Relaxed point defects in AgInSe2 (I-42d)

Each is one defect in a periodic cell, named by the atoms that it adds and removes. Nearby atoms may have rearranged, and its site needn't be the most stable one. Unless it was free, the lattice is the bulk crystal's, which may come from another functional.

Cd in place of one In atom (Ag12CdIn11Se24, charge -1), relaxed in r2SCAN+rVV10:
48
Lattice="3.0584 -9.1751 -5.9014 3.0584 9.1751 -5.9014 9.1751 -3.0584 5.9014" pbc="T T T"
Ag 6.126 0.014 -11.732
Ag 6.106 -3.069 -8.844
In 9.156 -0.044 -8.846
Ag 6.096 3.097 -8.826
Se 4.579 -4.636 -7.376
Se 7.655 -1.525 -7.416
Se 4.583 1.513 -7.403
In 6.132 -6.125 -5.907
Ag 3.1 -3.053 -5.863
Ag 9.155 -3.028 -5.904
Cd 6.117 -0.016 -5.898
In 12.208 0.002 -5.901
Ag 3.114 3.034 -5.889
In 6.128 6.09 -5.893
Ag 9.217 3.021 -5.832
Se 4.637 -7.618 -4.401
Se 7.602 -4.578 -4.426
Se 13.71 -4.587 -4.408
Se 4.588 -1.534 -4.377
Se 10.71 -1.518 -4.424
Se 7.648 1.521 -4.396
Se 4.639 4.576 -4.404
In 6.066 -3.058 -2.961
In 6.168 3.027 -2.968
Ag 9.168 -6.093 -2.943
In 12.238 -3.011 -2.936
Ag 3.021 -0.013 -2.921
Ag 9.172 0.013 -2.892
In 12.235 3.053 -2.932
Ag 9.149 6.123 -2.911
Se 10.705 -10.676 -1.455
Se 7.643 -7.686 -1.499
Se 10.723 -4.562 -1.476
Se 7.646 -1.599 -1.474
Se 4.592 1.56 -1.485
Se 4.614 -4.589 -1.437
Se 1.51 -1.575 -1.428
Se 10.726 1.56 -1.436
Se 7.633 4.552 -1.446
In 9.186 -3.079 -0.004
Ag 6.145 0.004 -0.005
In 9.181 3.065 0.002
Se 10.651 -7.633 1.46
Se 7.689 -4.57 1.508
Se 4.57 -1.526 1.455
Se 10.669 -1.528 1.473
Se 7.68 1.536 1.484
In 9.169 -0.014 2.95

Cd in place of one In atom (Ag12CdIn11Se24, charge +1), relaxed in r2SCAN+rVV10:
48
Lattice="3.0584 -9.1751 -5.9014 3.0584 9.1751 -5.9014 9.1751 -3.0584 5.9014" pbc="T T T"
Ag 6.092 -3.012 -8.981
Ag 6.088 3.055 -8.879
Se 6.96 -0.896 -7.628
Se 5.257 0.891 -7.599
Se 4.602 -4.567 -7.479
In 6.185 -6.031 -6.053
In 6.102 6.118 -5.899
Ag 9.578 -3.365 -5.449
Cd 6.14 -0.082 -5.083
Se 13.737 -4.651 -4.67
Se 4.621 -7.484 -4.603
Se 7.541 -4.525 -4.434
Se 7.805 1.677 -4.357
Se 10.841 -1.473 -4.271
Se 4.695 4.604 -4.335
Se 4.406 -1.712 -4.249
In 6.002 -9 -3.057
Ag 9.152 -6.051 -3.019
In 12.352 -3.224 -3.043
Ag 8.994 -0.127 -2.895
In 6.197 3.044 -2.902
In 5.999 -3.152 -2.844
Ag 3.014 0.019 -2.815
Se 10.677 1.48 -1.594
Se 10.715 -10.634 -1.534
Se 7.657 -7.695 -1.539
Se 10.753 -4.577 -1.507
Se 4.662 1.539 -1.463
Se 7.685 4.623 -1.496
Se 4.521 -4.671 -1.375
Se 1.478 -1.592 -1.427
Se 7.541 -1.635 -1.391
In 9.137 2.963 -0.13
Ag 12.241 -12.142 -0.038
In 9.168 -9.192 -0.043
Ag 12.205 -6.221 -0.032
Ag 6.295 -6.068 -0.04
In 9.239 -3.057 -0.04
Ag 6.054 -0.078 0.148
Ag 11.973 0.409 0.32
Se 7.66 1.538 1.446
Se 10.647 -7.692 1.478
Se 7.75 -4.545 1.478
Se 10.738 -1.548 1.465
Se 4.429 -1.535 1.586
In 9.188 -6.127 2.941
Ag 6.166 -3.024 2.911
In 9.195 0.015 2.886
